Relaxed surfaces of VFe14Al (Cmmm)

Miller indices refer to the conventional cell with roughly a = 5.7 Å, b = 8.0 Å, c = 8.0 Å. A slab's termination, or an adsorbate's site, needn't be the most stable one. Unless it was free, the lattice is the bulk crystal's, which may come from another functional.

A (001) slab (2 Al, 28 Fe and 2 V atoms, net moment 62.8 μB), relaxed in RPBE with the first 16 atoms held:
32
Lattice="5.0075 0 0 -1.5934 4.7473 0 0 0 28.7784" pbc="T T F"
Al 1.707 2.374 5.816
V 0 0 6.06
Fe 2.504 0 6.121
Fe -0.797 2.374 6.121
Fe 0.845 1.175 8.043
Fe 2.569 3.572 8.043
Fe 3.327 1.209 8.064
Fe 0.087 3.538 8.064
Fe 0 0 10.089
Fe 2.504 0 10.089
Fe -0.797 2.374 10.089
Fe 1.707 2.374 10.089
Fe 0.841 1.17 12.093
Fe 3.334 1.203 12.13
Fe 0.08 3.544 12.13
Fe 2.573 3.578 12.093
Fe 2.504 0 14.149
Fe -0.797 2.374 14.149
V 0 0 14.151
Al 1.707 2.374 14.151
Fe 0.84 1.168 16.206
Fe 3.334 1.204 16.164
Fe 0.08 3.544 16.164
Fe 2.574 3.58 16.206
Fe 0 0 18.218
Fe 2.504 0 18.202
Fe -0.797 2.374 18.202
Fe 1.707 2.374 18.22
Fe 0.854 1.188 20.222
Fe 3.357 1.187 20.207
Fe 0.057 3.56 20.207
Fe 2.56 3.559 20.222

A (001) slab with O added as an adsorbate (6 Al, 84 Fe, 1 O and 6 V atoms, net moment 188.3 μB), relaxed in RPBE with the first 48 atoms held:
97
Lattice="-6.6009 4.7473 0 -1.8208 -9.4945 0 0 0 28.7784" pbc="T T F"
Fe -4.268 -5.935 6.056
Fe -1.764 -5.934 6.069
Fe -7.568 -3.56 6.056
Fe -5.065 -3.56 6.069
Fe -2.56 -3.56 6.056
Fe -5.862 -1.188 6.056
Fe -3.357 -1.187 6.069
Fe -0.854 -1.188 6.056
Fe -6.658 1.187 6.069
Fe -4.153 1.188 6.056
Fe -1.65 1.187 6.069
Fe -4.95 3.56 6.069
Fe -2.617 -7.121 8.074
Fe -5.918 -4.747 8.074
Fe -3.414 -4.747 8.062
Fe -0.91 -4.747 8.074
Fe -6.715 -2.374 8.058
Fe -4.211 -2.374 8.074
Fe -1.707 -2.374 8.058
Fe -5.008 0 8.062
Fe -2.504 0 8.074
Fe 0 0 8.062
Fe -5.804 2.374 8.074
Fe -3.3 2.374 8.058
Fe -1.741 -5.951 10.111
Fe -4.255 -5.917 10.074
Fe -7.58 -3.578 10.074
Fe -2.573 -3.578 10.074
Fe -5.087 -3.544 10.111
Fe -5.849 -1.17 10.074
Fe -3.334 -1.203 10.111
Fe -0.841 -1.17 10.074
Fe -6.681 1.203 10.111
Fe -4.166 1.17 10.074
Fe -1.673 1.203 10.111
Fe -4.928 3.544 10.111
Fe -2.617 -7.121 12.13
Fe -5.918 -4.747 12.13
V -3.414 -4.747 12.13
Fe -0.91 -4.747 12.13
Al -6.715 -2.374 12.13
Fe -4.211 -2.374 12.13
Al -1.707 -2.374 12.13
V -5.008 0 12.13
Fe -2.504 0 12.13
V 0 0 12.13
Fe -5.804 2.374 12.13
Al -3.3 2.374 12.13
Fe -1.741 -5.951 14.149
Fe -5.083 -3.547 14.147
Fe -3.332 -1.203 14.149
Fe -4.927 3.542 14.149
Fe -3.489 -8.292 14.15
Fe -4.252 -5.917 14.191
Fe -7.579 -3.579 14.188
Fe -2.572 -3.581 14.191
Fe -5.847 -1.171 14.188
Fe -0.838 -1.172 14.189
Fe -6.678 1.199 14.15
Fe -4.163 1.168 14.189
Fe -5.117 -7.119 16.19
Fe -2.615 -7.124 16.188
Fe -8.415 -4.75 16.193
Fe -3.409 -4.751 16.203
Fe -5.913 -4.748 16.175
Fe -6.714 -2.374 16.185
Fe -4.208 -2.378 16.175
Fe -1.707 -2.378 16.19
Fe -7.508 -0.001 16.188
Fe -5.003 -0.005 16.193
Fe -2.493 0.009 16.183
Fe -5.81 2.36 16.183
Fe -3.487 -8.27 18.236
Fe -1.734 -5.956 18.226
Fe -4.251 -5.915 18.238
Fe -7.58 -3.581 18.215
Fe -2.573 -3.582 18.238
Fe -5.092 -3.541 18.2
Fe -5.845 -1.169 18.215
Fe -3.314 -1.21 18.194
Fe -0.831 -1.177 18.214
Fe -6.699 1.19 18.236
Fe -4.156 1.162 18.214
Fe -4.915 3.527 18.194
Fe -5.919 -4.804 20.139
Fe -4.158 -2.355 20.139
Fe -2.484 -0.019 20.146
Fe -5.78 2.361 20.146
V -5.011 0.002 20.195
V -0.003 0.002 20.195
Fe -2.584 -7.13 20.268
V -3.478 -4.702 20.268
Al -6.615 -2.445 20.309
Fe -7.492 -0.029 20.268
Al -1.665 -2.37 20.37
Al -3.29 2.333 20.37
O -2.275 -5.566 21.38

A (001) slab with O added as an adsorbate (6 Al, 84 Fe, 1 O and 6 V atoms, net moment 188.8 μB), relaxed in RPBE with the first 48 atoms held:
97
Lattice="-6.6009 4.7473 0 -1.8208 -9.4945 0 0 0 28.7784" pbc="T T F"
Fe -4.268 -5.935 6.056
Fe -1.764 -5.934 6.069
Fe -7.568 -3.56 6.056
Fe -5.065 -3.56 6.069
Fe -2.56 -3.56 6.056
Fe -5.862 -1.188 6.056
Fe -3.357 -1.187 6.069
Fe -0.854 -1.188 6.056
Fe -6.658 1.187 6.069
Fe -4.153 1.188 6.056
Fe -1.65 1.187 6.069
Fe -4.95 3.56 6.069
Fe -2.617 -7.121 8.074
Fe -5.918 -4.747 8.074
Fe -3.414 -4.747 8.062
Fe -0.91 -4.747 8.074
Fe -6.715 -2.374 8.058
Fe -4.211 -2.374 8.074
Fe -1.707 -2.374 8.058
Fe -5.008 0 8.062
Fe -2.504 0 8.074
Fe 0 0 8.062
Fe -5.804 2.374 8.074
Fe -3.3 2.374 8.058
Fe -1.741 -5.951 10.111
Fe -4.255 -5.917 10.074
Fe -7.58 -3.578 10.074
Fe -2.573 -3.578 10.074
Fe -5.087 -3.544 10.111
Fe -5.849 -1.17 10.074
Fe -3.334 -1.203 10.111
Fe -0.841 -1.17 10.074
Fe -6.681 1.203 10.111
Fe -4.166 1.17 10.074
Fe -1.673 1.203 10.111
Fe -4.928 3.544 10.111
Fe -2.617 -7.121 12.13
Fe -5.918 -4.747 12.13
V -3.414 -4.747 12.13
Fe -0.91 -4.747 12.13
Al -6.715 -2.374 12.13
Fe -4.211 -2.374 12.13
Al -1.707 -2.374 12.13
V -5.008 0 12.13
Fe -2.504 0 12.13
V 0 0 12.13
Fe -5.804 2.374 12.13
Al -3.3 2.374 12.13
Fe -3.493 -8.288 14.15
Fe -6.749 -5.948 14.148
Fe -5.088 -3.546 14.147
Fe -3.336 -1.201 14.147
Fe -6.682 1.202 14.147
Fe -1.744 -5.951 14.151
Fe -4.254 -5.915 14.191
Fe -7.582 -3.578 14.192
Fe -2.576 -3.58 14.19
Fe -5.851 -1.17 14.192
Fe -0.84 -1.166 14.189
Fe -4.168 1.17 14.192
Fe -1.823 -9.49 16.201
Fe -5.121 -7.116 16.195
Fe -2.618 -7.117 16.193
Fe -0.919 -4.754 16.182
Fe -5.919 -4.75 16.184
Fe -3.418 -4.747 16.202
Fe -6.718 -2.377 16.196
Fe -4.216 -2.373 16.172
Fe -1.709 -2.37 16.184
Fe -5.012 0.002 16.197
Fe -2.504 0.008 16.178
Fe -5.801 2.382 16.173
Fe -3.489 -8.279 18.231
Fe -1.736 -5.967 18.245
Fe -4.256 -5.927 18.237
Fe -7.582 -3.589 18.247
Fe -2.569 -3.564 18.225
Fe -5.097 -3.531 18.204
Fe -5.868 -1.17 18.235
Fe -3.339 -1.208 18.19
Fe -0.865 -1.175 18.212
Fe -6.688 1.226 18.183
Fe -4.166 1.182 18.215
Fe -4.939 3.551 18.227
Fe -5.869 -4.71 20.139
Fe -0.896 -4.665 20.124
Fe -4.233 -2.353 20.142
Fe -2.543 0.005 20.108
Fe -5.854 2.396 20.132
V -3.413 -4.744 20.207
V -5.035 0.006 20.203
Fe -2.684 -7.09 20.273
V -0.058 -0.004 20.333
Al -3.365 2.378 20.417
Al -6.711 -2.294 20.508
Al -1.74 -2.335 20.456
O -7.949 -3.32 21.431

A (001) slab (6 Al, 84 Fe and 6 V atoms, net moment 187.9 μB), relaxed in RPBE with the first 48 atoms held:
96
Lattice="-6.6009 4.7473 0 -1.8208 -9.4945 0 0 0 28.7784" pbc="T T F"
Fe -4.268 -5.935 6.056
Fe -1.764 -5.934 6.069
Fe -7.568 -3.56 6.056
Fe -5.065 -3.56 6.069
Fe -2.56 -3.56 6.056
Fe -5.862 -1.188 6.056
Fe -3.357 -1.187 6.069
Fe -0.854 -1.188 6.056
Fe -6.658 1.187 6.069
Fe -4.153 1.188 6.056
Fe -1.65 1.187 6.069
Fe -4.95 3.56 6.069
Fe -2.617 -7.121 8.074
Fe -5.918 -4.747 8.074
Fe -3.414 -4.747 8.062
Fe -0.91 -4.747 8.074
Fe -6.715 -2.374 8.058
Fe -4.211 -2.374 8.074
Fe -1.707 -2.374 8.058
Fe -5.008 0 8.062
Fe -2.504 0 8.074
Fe 0 0 8.062
Fe -5.804 2.374 8.074
Fe -3.3 2.374 8.058
Fe -1.741 -5.951 10.111
Fe -4.255 -5.917 10.074
Fe -7.58 -3.578 10.074
Fe -2.573 -3.578 10.074
Fe -5.087 -3.544 10.111
Fe -5.849 -1.17 10.074
Fe -3.334 -1.203 10.111
Fe -0.841 -1.17 10.074
Fe -6.681 1.203 10.111
Fe -4.166 1.17 10.074
Fe -1.673 1.203 10.111
Fe -4.928 3.544 10.111
Fe -2.617 -7.121 12.13
Fe -5.918 -4.747 12.13
V -3.414 -4.747 12.13
Fe -0.91 -4.747 12.13
Al -6.715 -2.374 12.13
Fe -4.211 -2.374 12.13
Al -1.707 -2.374 12.13
V -5.008 0 12.13
Fe -2.504 0 12.13
V 0 0 12.13
Fe -5.804 2.374 12.13
Al -3.3 2.374 12.13
Fe -1.746 -5.947 14.15
Fe -6.682 1.204 14.15
Fe -1.675 1.204 14.15
Fe -4.258 -5.914 14.192
Fe -7.584 -3.576 14.192
Fe -2.576 -3.576 14.192
Fe -5.089 -3.543 14.15
Fe -5.852 -1.167 14.192
Fe -3.339 -1.2 14.15
Fe -0.844 -1.167 14.192
Fe -4.17 1.171 14.192
Fe -4.933 3.548 14.15
Fe -2.623 -7.118 16.182
Fe -5.922 -4.743 16.183
Fe -3.418 -4.744 16.204
Fe -0.915 -4.743 16.182
Fe -6.72 -2.369 16.192
Fe -4.217 -2.371 16.183
Fe -1.712 -2.37 16.192
Fe -5.012 0.003 16.203
Fe -2.508 0.005 16.182
Fe -0.004 0.003 16.203
Fe -5.81 2.376 16.182
Fe -3.306 2.377 16.192
Fe -1.74 -5.951 18.209
Fe -4.269 -5.918 18.237
Fe -7.584 -3.568 18.237
Fe -2.576 -3.565 18.237
Fe -5.104 -3.532 18.218
Fe -5.859 -1.17 18.237
Fe -3.332 -1.203 18.211
Fe -0.852 -1.171 18.238
Fe -6.696 1.215 18.215
Fe -4.169 1.18 18.238
Fe -1.689 1.214 18.215
Fe -4.927 3.542 18.211
Fe -2.616 -7.112 20.159
Fe -5.928 -4.755 20.158
Fe -0.918 -4.752 20.159
V -3.427 -4.738 20.222
Fe -4.207 -2.361 20.158
V -5.016 0.009 20.221
Fe -2.511 -0.003 20.158
V -0.012 0.005 20.221
Fe -5.803 2.381 20.158
Al -6.713 -2.375 20.472
Al -1.705 -2.375 20.473
Al -3.298 2.372 20.473

A (001) slab with H added as an adsorbate (6 Al, 84 Fe, 1 H and 6 V atoms, net moment 187.5 μB), relaxed in RPBE with the first 48 atoms held:
97
Lattice="-6.6009 4.7473 0 -1.8208 -9.4945 0 0 0 28.7784" pbc="T T F"
Al -6.715 -2.374 5.816
Al -1.707 -2.374 5.816
Al -3.3 2.374 5.816
Fe -2.617 -7.121 6.121
Fe -5.918 -4.747 6.121
V -3.414 -4.747 6.06
Fe -0.91 -4.747 6.121
Fe -4.211 -2.374 6.121
V -5.008 0 6.06
Fe -2.504 0 6.121
V 0 0 6.06
Fe -5.804 2.374 6.121
Fe -4.259 -5.923 8.043
Fe -7.576 -3.572 8.043
Fe -2.569 -3.572 8.043
Fe -5.853 -1.175 8.043
Fe -0.845 -1.175 8.043
Fe -4.162 1.175 8.043
Fe -1.733 -5.956 8.064
Fe -5.095 -3.538 8.064
Fe -3.327 -1.209 8.064
Fe -6.688 1.209 8.064
Fe -1.681 1.209 8.064
Fe -4.92 3.538 8.064
Fe -2.617 -7.121 10.089
Fe -5.918 -4.747 10.089
Fe -3.414 -4.747 10.089
Fe -0.91 -4.747 10.089
Fe -6.715 -2.374 10.089
Fe -4.211 -2.374 10.089
Fe -1.707 -2.374 10.089
Fe -5.008 0 10.089
Fe -2.504 0 10.089
Fe 0 0 10.089
Fe -5.804 2.374 10.089
Fe -3.3 2.374 10.089
Fe -1.741 -5.951 12.13
Fe -4.255 -5.917 12.093
Fe -7.58 -3.578 12.093
Fe -2.573 -3.578 12.093
Fe -5.087 -3.544 12.13
Fe -5.849 -1.17 12.093
Fe -3.334 -1.203 12.13
Fe -0.841 -1.17 12.093
Fe -6.681 1.203 12.13
Fe -4.166 1.17 12.093
Fe -1.673 1.203 12.13
Fe -4.928 3.544 12.13
Fe -5.917 -4.747 14.149
Fe -2.618 -7.122 14.152
V -3.414 -4.748 14.152
Fe -0.91 -4.747 14.15
Al -6.715 -2.373 14.152
Fe -4.211 -2.374 14.152
Al -1.706 -2.375 14.152
V -5.008 0 14.152
Fe -2.503 -0.001 14.15
V 0 0 14.153
Fe -5.804 2.374 14.152
Al -3.301 2.373 14.154
Fe -3.495 -8.288 16.166
Fe -1.742 -5.952 16.164
Fe -4.255 -5.912 16.206
Fe -7.583 -3.58 16.207
Fe -2.577 -3.58 16.206
Fe -5.09 -3.543 16.164
Fe -5.846 -1.166 16.207
Fe -3.335 -1.202 16.164
Fe -0.84 -1.165 16.206
Fe -6.681 1.205 16.164
Fe -4.17 1.165 16.208
Fe -4.929 3.543 16.166
Fe -2.612 -7.112 18.212
Fe -5.919 -4.747 18.203
Fe -3.417 -4.745 18.214
Fe -0.91 -4.747 18.193
Fe -6.715 -2.374 18.222
Fe -4.211 -2.373 18.204
Fe -1.71 -2.371 18.216
Fe -5.008 0.001 18.219
Fe -2.504 0.001 18.204
Fe -0.001 0.001 18.216
Fe -5.811 2.367 18.211
Fe -3.301 2.375 18.219
Fe -3.469 -8.305 20.207
Fe -4.275 -5.937 20.223
Fe -1.763 -5.919 20.231
Fe -7.575 -3.558 20.222
Fe -5.066 -3.566 20.205
Fe -2.562 -3.557 20.215
Fe -5.841 -1.203 20.215
Fe -3.351 -1.184 20.207
Fe -0.854 -1.181 20.223
Fe -6.672 1.183 20.231
Fe -4.157 1.195 20.221
Fe -4.952 3.557 20.207
H -1.355 -4.426 21.19

A (001) slab with H added as an adsorbate (6 Al, 84 Fe, 1 H and 6 V atoms, net moment 187.6 μB), relaxed in RPBE with the first 48 atoms held:
97
Lattice="-6.6009 4.7473 0 -1.8208 -9.4945 0 0 0 28.7784" pbc="T T F"
Fe -4.268 -5.935 6.056
Fe -1.764 -5.934 6.069
Fe -7.568 -3.56 6.056
Fe -5.065 -3.56 6.069
Fe -2.56 -3.56 6.056
Fe -5.862 -1.188 6.056
Fe -3.357 -1.187 6.069
Fe -0.854 -1.188 6.056
Fe -6.658 1.187 6.069
Fe -4.153 1.188 6.056
Fe -1.65 1.187 6.069
Fe -4.95 3.56 6.069
Fe -2.617 -7.121 8.074
Fe -5.918 -4.747 8.074
Fe -3.414 -4.747 8.062
Fe -0.91 -4.747 8.074
Fe -6.715 -2.374 8.058
Fe -4.211 -2.374 8.074
Fe -1.707 -2.374 8.058
Fe -5.008 0 8.062
Fe -2.504 0 8.074
Fe 0 0 8.062
Fe -5.804 2.374 8.074
Fe -3.3 2.374 8.058
Fe -1.741 -5.951 10.111
Fe -4.255 -5.917 10.074
Fe -7.58 -3.578 10.074
Fe -2.573 -3.578 10.074
Fe -5.087 -3.544 10.111
Fe -5.849 -1.17 10.074
Fe -3.334 -1.203 10.111
Fe -0.841 -1.17 10.074
Fe -6.681 1.203 10.111
Fe -4.166 1.17 10.074
Fe -1.673 1.203 10.111
Fe -4.928 3.544 10.111
Fe -2.617 -7.121 12.13
Fe -5.918 -4.747 12.13
V -3.414 -4.747 12.13
Fe -0.91 -4.747 12.13
Al -6.715 -2.374 12.13
Fe -4.211 -2.374 12.13
Al -1.707 -2.374 12.13
V -5.008 0 12.13
Fe -2.504 0 12.13
V 0 0 12.13
Fe -5.804 2.374 12.13
Al -3.3 2.374 12.13
Fe -1.742 -5.95 14.149
Fe -5.085 -3.546 14.148
Fe -3.334 -1.202 14.15
Fe -6.678 1.201 14.149
Fe -1.67 1.201 14.149
Fe -4.929 3.543 14.15
Fe -4.255 -5.918 14.191
Fe -7.581 -3.579 14.19
Fe -2.572 -3.578 14.191
Fe -5.847 -1.169 14.19
Fe -0.84 -1.171 14.191
Fe -4.165 1.169 14.191
Fe -2.618 -7.125 16.18
Fe -5.917 -4.748 16.179
Fe -3.413 -4.748 16.199
Fe -6.714 -2.374 16.186
Fe -4.21 -2.374 16.179
Fe -1.705 -2.375 16.19
Fe -7.508 0.002 16.18
Fe -5.004 -0.001 16.2
Fe -2.499 0.003 16.183
Fe -5.805 2.368 16.183
Fe -3.299 2.372 16.19
Fe -6.599 4.744 16.2
Fe -3.491 -8.28 18.227
Fe -1.733 -5.957 18.198
Fe -4.261 -5.923 18.231
Fe -7.579 -3.579 18.223
Fe -2.569 -3.571 18.231
Fe -5.096 -3.538 18.204
Fe -5.847 -1.171 18.223
Fe -3.319 -1.207 18.205
Fe -0.84 -1.182 18.232
Fe -6.691 1.197 18.227
Fe -4.154 1.172 18.232
Fe -4.919 3.531 18.205
Fe -5.914 -4.77 20.147
Fe -4.188 -2.37 20.147
Fe -2.596 -7.117 20.187
V -3.442 -4.727 20.203
Fe -7.508 -0.021 20.187
V -4.999 -0.003 20.205
Fe -2.491 -0.011 20.158
Fe -5.79 2.365 20.158
V -6.596 4.74 20.205
Al -5.1 -7.133 20.441
Al -6.672 -2.404 20.371
Al -1.689 -2.39 20.441
H -2.048 -5.73 21.172
